Relaxed structures from a DFT study of interstitial H near the interface of amorphous HfO2 on amorphous InGa3Zn2O8

They can include metastable forms and reference structures, such as a clean host or a free molecule. Learned potentials proposed many of the starting structures, and made any amorphous part.

A periodic cell (Ga30HHf40In10O160Zn20, charge -1), relaxed in r2SCAN:
261
Lattice="11 0 0 0 11 0 0 0 25.96" pbc="T T T"
O 6.253 8.393 0.012
Ga 0.848 4.842 0.188
O 0.598 1.323 0.396
Ga 1.779 9.362 0.56
O 4.486 5.739 0.74
O 4.239 10.984 0.655
O 0.504 8.06 0.838
O 10.25 5.842 0.947
O 3.411 8.453 0.916
Zn 4.728 1.883 0.977
In 9.729 2.429 1.113
O 7.689 9.962 1.31
Zn 7.262 0.855 1.71
O 1.806 5.511 1.675
O 7.157 5.866 1.701
Zn 7.047 7.979 1.786
In 9.752 9.834 1.855
O 0.992 10.367 1.949
Zn 5.664 4.583 2.023
O 6.197 2.629 2.096
Ga 4.45 9.771 2.09
Ga 1.371 1.29 2.152
O 3.123 2.01 2.167
Ga 0.502 6.785 2.279
O 0.555 3.037 2.387
O 8.992 7.789 2.354
O 9.251 0.894 2.548
O 8.908 3.768 2.539
Ga 8.883 5.661 2.522
In 3.443 6.738 2.478
Zn 2.586 3.82 2.693
O 5.193 8.075 2.846
O 5.746 0.055 2.928
O 1.693 7.872 3.179
O 4.218 4.825 3.344
Zn 7.489 3.005 3.535
O 3.302 10.199 3.475
O 10.575 5.818 3.561
Zn 4.057 1.02 3.73
Ga 1.453 9.695 3.747
Ga 0.099 4.072 3.888
O 10.271 9.657 3.999
O 1.108 0.782 4.074
O 8.167 6.05 4.297
Ga 6.667 10.614 4.438
In 9.02 7.967 4.516
In 9.995 0.806 4.602
O 1.841 4.264 4.553
Ga 5.414 7.827 4.697
O 7.038 8.852 4.69
O 3.482 6.795 4.79
O 10.188 2.982 5.068
O 6.626 3.553 5.08
Ga 3.471 4.921 5.148
O 7.97 0.717 5.174
O 3.664 2.182 5.155
Ga 7.236 5.175 5.577
O 1.574 9.302 5.585
O 5.898 6.408 5.718
O 5.56 0.205 5.809
In 1.896 1.433 5.956
Ga 2.676 7.931 5.964
Zn 5.136 2.843 6.173
O 4.484 8.612 6.288
O 9.664 7.976 6.485
O 10.864 0.428 6.608
Zn 10.976 9.387 6.697
Ga 10.457 3.466 6.831
O 4.126 4.488 6.833
Ga 7.133 0.657 6.923
Ga 4.55 10.284 7.085
O 10.522 5.253 7.184
O 2.947 0.166 7.335
O 1.16 2.868 7.271
O 7.931 5.187 7.303
Zn 5.672 7.232 7.392
O 1.997 7.285 7.518
O 6.377 2.23 7.56
Ga 9.125 6.624 7.624
O 9.303 2.456 7.842
O 8.44 10.708 7.893
O 5.991 10.497 8.24
Ga 9.96 0.716 8.281
Zn 0.931 5.782 8.255
O 7.376 7.636 8.291
In 7.699 3.566 8.702
O 0.348 9.832 8.659
Ga 4.18 4.636 8.77
Ga 2.121 10.435 8.836
O 4.558 6.671 8.859
Ga 7.481 9.397 8.913
Zn 1.714 2.661 9.029
O 3.779 2.812 9.119
O 3.554 9.248 9.078
Zn 5.478 1.519 9.171
O 10.162 6.902 9.232
Ga 2.86 7.412 9.171
O 2.397 5.423 9.487
O 5.989 4.629 9.552
O 1.88 0.79 10.021
Ga 10.74 8.668 10.037
O 9.96 0.955 10.16
O 7.155 2.031 10.151
In 6.273 6.654 10.195
O 8.925 9.277 10.219
O 1.467 7.848 10.329
O 8.848 4.175 10.508
O 6.278 8.921 10.481
O 4.764 0.571 10.646
Ga 4.591 9.774 10.632
O 1.135 3.25 10.74
Ga 9.497 5.903 10.701
Ga 8.335 0.922 11.052
In 3.364 2.046 11.126
O 8.062 6.864 11.224
Zn 0.493 0.351 11.343
Ga 1.866 4.899 11.398
Zn 7.281 3.46 11.639
O 3.605 4.141 11.565
O 10.98 5.481 11.671
Ga 7.878 8.801 11.736
O 0.235 9.452 11.842
O 5.07 6.852 11.937
O 3.283 9.371 11.857
In 10.345 3.158 12.027
Ga 1.817 8.296 12.168
O 7.697 10.674 12.236
O 8.441 2.087 12.533
Ga 4.75 5.165 12.504
O 2.138 6.479 12.723
O 0.259 1.447 12.89
O 3.152 1.206 12.991
O 6.196 4.145 12.971
H 5.324 9.943 13.063
O 1.398 3.971 13.279
Zn 5.595 8.279 13.268
O 7.502 8.249 13.426
Zn 3.733 10.366 13.526
O 10.32 7.554 13.57
Zn 10.416 9.488 13.738
O 9.773 4.281 13.771
Hf 0.2 5.748 13.802
Hf 1.796 2.21 14.021
Hf 7.534 0.723 14.108
O 2.158 8.569 14.158
O 4.268 5.254 14.327
Zn 8.662 7.248 14.587
O 5.886 2.001 14.723
O 8.983 10.555 14.738
Hf 3.198 6.929 14.753
Hf 5.635 3.966 15.045
O 4.946 7.937 15.047
O 0.465 10.498 15.046
O 8.683 2.069 15.278
O 1.621 5.733 15.296
O 6.222 10.61 15.394
O 3.351 10.665 15.447
O 3.315 2.67 15.494
O 7.3 4.988 15.533
O 0.76 1.958 15.747
O 10.051 5.923 15.671
Hf 9.134 4.065 15.758
Hf 10.106 0.752 16.017
Hf 4.71 0.991 16.111
Hf 1.706 9.418 16.111
O 7.903 7.739 16.268
Hf 6.194 8.846 16.504
O 2.753 7.604 16.664
O 0.055 8.075 16.754
O 0.008 4.003 16.97
Hf 0.681 6.155 17.045
O 5.459 3.951 17.063
Hf 1.945 2.965 17.153
O 10.11 10.343 17.496
O 6.027 1.199 17.643
O 5.487 7.163 17.622
O 8.48 4.247 17.686
O 9.643 1.792 17.828
Hf 6.877 5.616 17.789
Hf 9.199 8.441 17.75
O 3.572 1.82 17.863
O 2.265 10.074 17.88
O 2.197 4.824 17.995
O 7.538 9.643 17.95
O 4.983 9.702 17.981
Hf 3.703 8.066 18.477
O 1.15 1.796 18.597
O 8.266 6.799 18.726
Hf 5.334 2.829 18.814
Hf 10.104 3.603 18.849
O 10.775 5.723 18.877
O 1.683 7.523 19.051
Hf 10.087 0.39 19.227
Hf 6.444 10.911 19.23
Hf 2.714 0.475 19.306
O 6.127 4.753 19.435
O 10.141 8.404 19.567
O 3.846 6.41 19.677
O 6.961 2.088 19.82
Hf 1.796 5.614 19.916
O 4.664 0.927 20.007
O 3.291 9.409 20.134
O 0.799 10.753 20.137
O 8.386 10.797 20.136
O 0.757 3.889 20.325
O 8.906 4.479 20.255
O 9.901 2.057 20.431
O 4.2 3.427 20.419
Hf 9.469 6.459 20.443
Hf 0.971 8.758 20.545
O 6.161 9.729 20.948
O 2.384 1.563 21.154
Hf 4.751 5.302 21.176
Hf 7.64 3.263 21.286
O 0.405 6.754 21.282
O 8.089 7.668 21.348
Hf 0.584 2.276 21.511
O 2.666 5.576 21.75
Hf 8.119 9.617 21.814
Hf 4.39 9.036 21.883
O 10.29 9.472 21.945
Hf 4.228 1.989 21.988
O 6.644 4.892 21.993
O 5.298 7.164 22.015
O 2.285 8.419 22.172
O 6.237 2.133 22.514
O 9.122 5.68 22.494
O 4.256 10.955 22.538
O 8.721 2.769 22.933
O 4.24 3.95 22.895
Hf 7.23 6.67 22.954
O 0.492 3.454 23.126
Hf 1.623 6.74 23.074
O 0.426 0.926 23.233
O 7.149 8.717 23.476
O 8.67 10.741 23.502
Hf 9.677 4.331 23.85
Hf 10.671 10.144 23.759
O 3.162 1.702 24.034
O 0.327 8.191 23.976
O 4.247 8.91 24.031
Hf 7.097 2.2 24.409
O 3.09 6.339 24.411
O 0.293 5.776 24.513
O 5.773 5.955 24.476
Hf 3.911 10.852 24.564
O 6.069 0.308 24.716
Hf 1.262 2.156 24.675
O 8.43 6.667 24.749
Hf 4.126 4.468 24.772
O 8.014 3.956 25.013
O 1.888 10.3 24.957
Hf 7.487 9.935 25.14
O 5.411 3 25.401
Hf 4.607 7.444 25.371
Hf 10.178 7.354 25.398
O 10.661 3.485 25.533
O 2.316 3.812 25.478
O 9.601 9.419 25.522
Zn 7.212 5.501 25.8
O 8.213 1.31 25.902

A periodic cell (Ga30HHf40In10O160Zn20, charge -1), relaxed in r2SCAN:
261
Lattice="11 0 0 0 11 0 0 0 25.96" pbc="T T T"
O 6.271 8.4 0.013
Ga 0.863 4.845 0.185
O 0.638 1.336 0.381
Ga 1.811 9.36 0.553
O 4.514 5.743 0.734
O 4.284 10.982 0.663
O 0.49 8.092 0.842
O 10.277 5.836 0.943
O 3.441 8.453 0.912
Zn 4.778 1.881 0.988
In 9.744 2.434 1.093
O 7.704 9.959 1.318
Zn 7.295 0.849 1.714
O 1.833 5.514 1.665
O 7.176 5.854 1.709
Zn 7.076 7.968 1.782
In 9.796 9.796 1.817
O 1.06 10.375 1.939
Ga 1.413 1.296 2.132
O 6.233 2.605 2.139
Zn 5.722 4.556 2.081
Ga 4.509 9.769 2.094
O 3.168 2.025 2.175
Ga 0.511 6.773 2.265
O 9.016 7.766 2.335
O 0.594 3.038 2.383
O 9.357 0.848 2.458
O 8.891 3.718 2.543
Ga 8.889 5.604 2.536
In 3.476 6.756 2.465
Zn 2.628 3.839 2.685
O 5.24 8.07 2.853
O 5.778 0.051 2.981
O 1.718 7.851 3.148
O 4.248 4.875 3.359
O 3.356 10.163 3.481
Zn 7.567 2.852 3.635
O 10.591 5.796 3.553
Zn 4.062 1.01 3.713
Ga 1.515 9.661 3.725
Ga 0.167 4.069 3.897
O 10.321 9.627 3.962
O 1.193 0.764 4.062
O 8.176 6.026 4.3
In 10.103 0.785 4.493
In 9.065 7.935 4.487
Ga 6.757 10.65 4.468
O 1.905 4.269 4.55
Ga 5.478 7.854 4.705
O 7.114 8.882 4.679
O 3.497 6.874 4.842
O 8.036 0.974 4.915
O 10.224 2.956 5.017
O 6.609 3.539 5.103
Ga 3.486 5.023 5.151
O 3.691 1.996 5.262
Ga 7.24 5.157 5.591
O 1.637 9.303 5.575
O 5.921 6.417 5.725
O 5.884 0.263 5.965
In 1.915 1.261 6.024
Ga 2.776 8.004 6.088
Zn 5.082 2.887 6.199
O 4.589 8.674 6.299
O 9.729 7.904 6.443
O 10.844 0.313 6.52
Zn 0.04 9.291 6.671
Ga 7.505 1.126 6.763
Ga 10.392 3.4 6.797
O 4.091 4.527 6.824
O 10.584 5.17 7.147
Ga 4.766 10.353 7.078
O 1.016 2.655 7.304
O 7.987 5.114 7.295
O 3.07 0.019 7.366
Zn 5.653 7.215 7.418
O 6.342 2.31 7.598
O 9.073 2.277 7.556
Ga 9.153 6.568 7.586
O 2.065 7.396 7.661
O 8.347 10.733 7.745
Ga 9.969 0.601 8.179
Zn 0.952 5.846 8.216
O 7.416 7.593 8.216
O 0.449 9.809 8.605
O 5.818 10.303 8.562
In 7.699 3.551 8.827
Ga 4.21 4.661 8.771
Ga 7.498 9.375 8.816
O 4.558 6.654 8.895
Ga 2.24 10.362 8.886
Zn 1.713 2.711 9.014
Zn 5.466 1.452 9.091
O 3.738 2.872 9.09
O 10.283 6.881 9.13
Ga 2.849 7.375 9.414
O 5.998 4.608 9.54
O 3.474 9.154 9.527
O 2.363 5.455 9.565
O 1.914 0.803 9.921
O 9.995 0.995 9.996
Ga 10.782 8.689 9.964
O 9.007 9.259 10.03
O 7.164 1.885 10.145
O 9.179 4.094 10.207
In 6.384 6.601 10.169
O 6.502 8.842 10.501
O 4.685 0.639 10.581
Ga 9.645 5.823 10.572
O 1.366 7.833 10.58
Ga 4.889 9.832 10.628
O 1.193 3.152 10.8
Ga 8.454 0.865 11.024
In 3.292 2.04 11.127
O 8.237 6.801 11.115
Zn 0.543 0.466 11.186
Ga 1.877 4.841 11.429
O 3.596 4.076 11.627
O 0.011 5.349 11.697
Ga 8.071 8.718 11.651
O 0.121 9.628 11.813
Zn 6.573 2.554 11.937
O 5.17 6.677 11.86
In 10.226 3.172 11.976
O 8.226 10.54 12.27
O 4.523 9.375 12.358
O 8.447 2.061 12.499
Ga 4.8 5.064 12.517
Ga 1.141 8.105 12.483
H 6.058 1.118 12.667
O 2.119 6.39 12.803
O 2.904 1.037 12.906
O 0.058 1.351 12.852
O 6.16 3.99 13.07
Zn 5.71 8.078 13.177
O 7.605 8.162 13.333
O 1.372 3.815 13.358
O 10.599 7.461 13.404
Zn 10.16 10.464 13.368
Zn 3.497 10.287 13.596
O 9.747 4.206 13.812
Hf 0.245 5.567 13.85
O 2.13 8.676 14.039
Hf 1.66 2.04 14.074
Hf 7.376 0.868 14.171
O 4.255 5.308 14.329
Zn 8.946 7.532 14.542
Hf 3.167 6.981 14.682
O 8.813 10.666 14.855
O 5.803 2.068 14.971
O 4.921 7.978 14.961
O 0.347 10.623 15.015
Hf 5.571 4.031 15.14
O 8.547 2.179 15.338
O 1.644 5.741 15.348
O 6.05 10.618 15.283
O 3.163 2.591 15.507
O 3.182 10.703 15.466
O 7.209 5.066 15.621
O 10.035 5.994 15.601
O 0.597 2.015 15.802
Hf 9.047 4.157 15.763
Hf 9.956 0.824 16.094
Hf 1.539 9.486 16.108
Hf 4.588 0.959 16.184
O 7.946 7.91 16.162
Hf 6.154 8.873 16.419
O 2.701 7.718 16.593
O 10.974 8.117 16.735
O 10.934 4.083 16.972
O 5.334 4.038 17.145
Hf 0.643 6.211 17.05
Hf 1.853 2.992 17.155
O 10.068 10.393 17.539
O 5.466 7.222 17.578
O 5.961 1.234 17.666
O 8.424 4.296 17.713
Hf 6.814 5.634 17.835
Hf 9.116 8.51 17.752
O 9.534 1.839 17.888
O 3.487 1.86 17.904
O 7.445 9.688 17.94
O 4.875 9.777 17.85
O 2.108 10.145 17.873
O 2.147 4.846 17.999
Hf 3.662 8.111 18.416
O 1.046 1.838 18.626
O 8.219 6.858 18.696
Hf 5.269 2.852 18.843
Hf 10.055 3.653 18.861
O 10.737 5.764 18.879
O 1.649 7.539 18.994
Hf 6.408 10.959 19.238
Hf 10.059 0.445 19.267
Hf 2.651 0.503 19.326
O 6.096 4.772 19.488
O 10.12 8.433 19.56
O 3.83 6.465 19.667
O 6.915 2.106 19.83
Hf 1.778 5.643 19.906
O 4.617 0.946 20.015
O 3.254 9.439 20.084
O 8.352 10.821 20.138
O 0.76 10.794 20.19
O 0.715 3.937 20.334
O 8.859 4.531 20.253
O 4.152 3.457 20.441
Hf 9.453 6.503 20.436
O 9.838 2.11 20.471
Hf 0.947 8.778 20.512
O 6.127 9.745 20.937
O 2.353 1.605 21.158
Hf 4.734 5.336 21.183
Hf 7.622 3.281 21.288
O 0.398 6.793 21.266
O 8.05 7.687 21.328
Hf 0.552 2.32 21.515
O 2.652 5.6 21.741
Hf 8.092 9.632 21.814
Hf 4.357 9.05 21.861
O 10.253 9.472 21.94
Hf 4.202 2.013 22.004
O 6.631 4.908 22.014
O 5.285 7.188 22.021
O 2.274 8.443 22.144
O 6.218 2.15 22.512
O 9.13 5.713 22.479
O 4.222 10.964 22.526
O 8.698 2.81 22.945
O 4.231 3.979 22.908
Hf 7.233 6.68 22.952
O 0.474 3.482 23.129
Hf 1.626 6.763 23.069
O 0.415 0.941 23.23
O 7.179 8.718 23.493
O 8.658 10.769 23.492
Hf 10.653 10.158 23.741
Hf 9.656 4.374 23.868
O 3.169 1.715 24.028
O 0.327 8.208 23.969
O 4.265 8.922 24.015
Hf 7.101 2.206 24.403
O 3.094 6.361 24.405
O 0.307 5.792 24.509
O 5.787 5.968 24.471
Hf 3.922 10.861 24.56
O 6.066 0.316 24.693
Hf 1.266 2.174 24.659
O 8.459 6.611 24.743
Hf 4.137 4.483 24.791
O 1.918 10.296 24.953
O 8.023 3.944 25.052
Hf 7.49 9.96 25.15
O 5.421 3.007 25.408
Hf 10.187 7.357 25.392
Hf 4.624 7.457 25.358
O 10.669 3.494 25.524
O 2.325 3.822 25.473
O 9.594 9.419 25.5
Zn 7.198 5.493 25.81
O 8.21 1.287 25.883

A periodic cell (Ga30HHf40In10O160Zn20, net moment 1 μB), relaxed in r2SCAN:
261
Lattice="11 0 0 0 11 0 0 0 25.96" pbc="T T T"
Ga 0.857 4.803 0.218
O 0.619 1.3 0.359
Ga 1.819 9.31 0.549
O 4.295 10.959 0.648
O 4.521 5.696 0.712
O 0.588 7.968 0.776
O 3.466 8.425 0.9
Zn 4.772 1.864 0.982
O 10.266 5.788 0.958
In 9.713 2.415 1.081
O 7.676 9.94 1.311
Zn 7.272 0.829 1.72
O 1.839 5.48 1.687
O 7.19 5.841 1.696
Zn 7.092 7.945 1.78
In 9.771 9.814 1.827
O 1.019 10.33 1.911
Ga 1.393 1.277 2.107
O 3.151 2.001 2.144
O 6.229 2.59 2.128
Zn 5.735 4.543 2.092
Ga 4.511 9.748 2.086
Ga 0.514 6.754 2.273
O 9.061 7.776 2.302
O 0.585 3.028 2.355
O 9.32 0.849 2.468
O 8.887 3.694 2.549
Ga 8.902 5.576 2.525
In 3.472 6.739 2.459
Zn 2.648 3.808 2.697
O 5.249 8.059 2.825
O 5.766 0.035 2.992
O 1.703 7.848 3.158
O 4.257 4.861 3.357
O 3.333 10.148 3.45
Zn 7.56 2.824 3.636
O 10.595 5.778 3.562
Zn 4.052 0.988 3.681
Ga 1.489 9.665 3.716
Ga 0.179 4.052 3.878
O 1.174 0.764 4.029
O 10.311 9.641 3.981
O 8.174 6.051 4.265
In 10.086 0.794 4.507
In 9.066 7.945 4.474
Ga 6.736 10.651 4.493
O 1.913 4.242 4.561
Ga 5.461 7.876 4.68
O 7.109 8.882 4.677
O 3.506 6.87 4.806
O 8.018 0.977 4.946
O 10.251 2.964 5.037
O 6.629 3.557 5.101
O 3.713 2.012 5.204
Ga 3.497 5.015 5.151
Ga 7.229 5.194 5.544
O 1.628 9.341 5.578
O 5.9 6.435 5.696
O 5.879 0.231 6.017
In 1.917 1.337 5.972
Ga 2.754 8.009 6.018
Zn 5.1 2.87 6.164
O 4.559 8.703 6.3
O 9.723 7.925 6.448
O 10.832 0.358 6.545
Zn 0.01 9.342 6.65
Ga 7.481 1.109 6.788
Ga 10.441 3.394 6.812
O 4.094 4.493 6.833
Ga 4.7 10.376 7.126
O 1.083 2.712 7.32
O 10.496 5.149 7.318
O 7.903 5.25 7.292
O 3.024 0.136 7.38
Zn 5.715 7.29 7.364
O 6.333 2.327 7.591
O 9.107 2.314 7.605
Ga 9.15 6.634 7.623
O 2.026 7.322 7.55
O 8.339 10.77 7.836
Ga 9.984 0.61 8.241
Zn 0.963 5.795 8.243
O 7.399 7.69 8.305
O 5.78 10.417 8.63
In 7.704 3.635 8.668
O 0.341 9.883 8.661
Ga 4.214 4.646 8.754
O 4.598 6.662 8.804
Ga 7.462 9.463 8.907
Ga 2.135 10.446 8.851
Zn 1.741 2.683 9.058
Zn 5.519 1.486 9.194
O 3.79 2.832 9.163
O 10.192 6.978 9.224
Ga 2.903 7.392 9.21
O 3.475 9.227 9.274
O 2.43 5.448 9.533
O 6 4.614 9.635
O 1.937 0.802 10.065
O 9.97 1.014 10.089
O 7.197 2.072 10.1
In 6.339 6.659 10.139
Ga 10.773 8.717 10.065
O 8.945 9.358 10.235
O 1.507 7.881 10.385
O 8.851 4.252 10.471
Ga 4.732 9.863 10.527
O 6.313 8.86 10.578
O 1.001 3.329 10.693
Ga 9.509 5.984 10.678
O 4.893 0.64 10.851
Ga 8.35 0.95 10.985
In 3.405 2.008 11.156
Zn 0.473 0.474 11.324
O 8.083 6.914 11.283
Ga 1.801 4.916 11.385
Zn 7.21 3.534 11.513
O 3.457 4.032 11.722
O 10.99 5.632 11.674
Ga 7.866 8.858 11.739
O 4.978 6.676 11.754
O 0.381 9.556 11.86
In 10.287 3.277 12.009
Ga 1.965 8.351 12.145
O 3.761 9.223 12.125
O 7.679 10.756 12.214
O 8.422 2.168 12.472
Ga 4.7 5.066 12.481
O 2.16 6.557 12.781
O 0.159 1.534 12.891
O 2.975 1.159 13.008
O 6.163 4.082 12.953
Zn 5.399 8.023 13.041
O 1.261 4.071 13.281
O 7.235 8.382 13.387
O 10.178 7.677 13.556
O 9.674 4.44 13.717
Zn 10.482 9.596 13.695
Zn 3.263 10.36 13.654
Hf 0.135 5.878 13.797
Hf 7.635 0.954 13.994
Hf 1.693 2.31 13.994
O 2.11 8.676 14.167
O 4.314 5.347 14.332
Zn 8.511 7.44 14.479
H 5.742 10.008 14.501
O 5.912 2.01 14.727
Hf 3.159 6.969 14.738
O 8.959 10.671 14.688
O 4.872 8.116 14.912
Hf 5.651 4.005 15.033
O 0.468 10.557 15.068
O 8.74 2.184 15.228
O 6.133 10.544 15.208
O 1.59 5.793 15.283
O 3.259 2.718 15.464
O 7.267 5.045 15.532
O 3.341 10.694 15.555
O 0.721 2.013 15.725
Hf 9.139 4.175 15.727
O 10.068 5.988 15.682
Hf 10.084 0.794 16.02
Hf 4.593 1.129 16.097
O 7.879 7.76 16.226
Hf 1.601 9.416 16.211
Hf 6.128 8.731 16.561
O 2.735 7.647 16.656
O 0.04 8.091 16.768
O 5.452 3.839 17.031
O 10.983 4.025 16.962
Hf 0.676 6.161 17.066
Hf 1.894 2.989 17.158
O 5.433 7.057 17.492
O 10.108 10.345 17.475
O 5.93 1.094 17.592
O 8.455 4.232 17.645
Hf 9.169 8.444 17.741
O 9.588 1.781 17.826
Hf 6.867 5.552 17.803
O 3.516 1.846 17.858
O 7.501 9.652 17.878
O 2.216 10.088 17.924
O 2.176 4.836 17.989
O 4.989 9.556 18.079
Hf 3.644 8.019 18.515
O 1.092 1.802 18.578
O 8.216 6.799 18.687
Hf 5.302 2.777 18.826
Hf 10.069 3.587 18.841
O 10.734 5.71 18.867
O 1.641 7.494 19.035
Hf 10.05 0.378 19.225
Hf 6.403 10.862 19.239
Hf 2.659 0.49 19.338
O 6.077 4.705 19.412
O 10.118 8.394 19.542
O 3.828 6.386 19.686
O 6.938 2.028 19.778
Hf 1.756 5.59 19.94
O 4.624 0.894 19.981
O 3.221 9.383 20.144
O 8.36 10.742 20.109
O 8.839 4.462 20.195
O 0.757 10.758 20.151
O 0.708 3.871 20.305
O 9.838 2.046 20.433
O 4.183 3.393 20.426
Hf 9.448 6.433 20.428
Hf 0.946 8.748 20.562
O 6.143 9.712 20.97
O 2.344 1.584 21.152
Hf 4.734 5.264 21.202
Hf 7.638 3.204 21.274
O 0.393 6.737 21.265
O 8.062 7.64 21.309
Hf 0.528 2.265 21.53
O 2.642 5.538 21.752
Hf 8.117 9.578 21.818
Hf 4.358 9.005 21.891
O 10.289 9.44 21.932
Hf 4.198 1.974 22.017
O 6.641 4.846 21.965
O 5.292 7.134 22.007
O 2.264 8.387 22.184
O 9.128 5.638 22.417
O 6.223 2.096 22.477
O 4.204 10.929 22.519
O 8.698 2.778 22.94
O 4.241 3.938 22.902
Hf 7.244 6.622 22.931
O 0.457 3.455 23.116
Hf 1.614 6.702 23.096
O 0.421 0.902 23.223
O 7.236 8.645 23.496
O 8.684 10.715 23.489
Hf 10.675 10.112 23.759
Hf 9.631 4.369 23.892
O 3.159 1.683 24.02
O 0.289 8.146 23.954
O 4.286 8.89 24.018
Hf 7.098 2.151 24.391
O 5.804 5.919 24.45
O 3.111 6.327 24.394
O 0.306 5.747 24.527
Hf 3.911 10.828 24.56
O 6.063 0.262 24.654
Hf 1.254 2.159 24.654
O 8.511 6.45 24.691
Hf 4.138 4.445 24.801
O 1.908 10.24 24.937
O 8.019 3.865 25.078
Hf 7.496 9.931 25.151
O 5.417 2.954 25.381
Hf 10.181 7.319 25.413
Hf 4.649 7.415 25.358
O 10.663 3.461 25.518
O 2.321 3.794 25.471
O 9.607 9.373 25.52
Zn 7.194 5.434 25.807
O 8.198 1.219 25.863
O 6.314 8.335 25.943
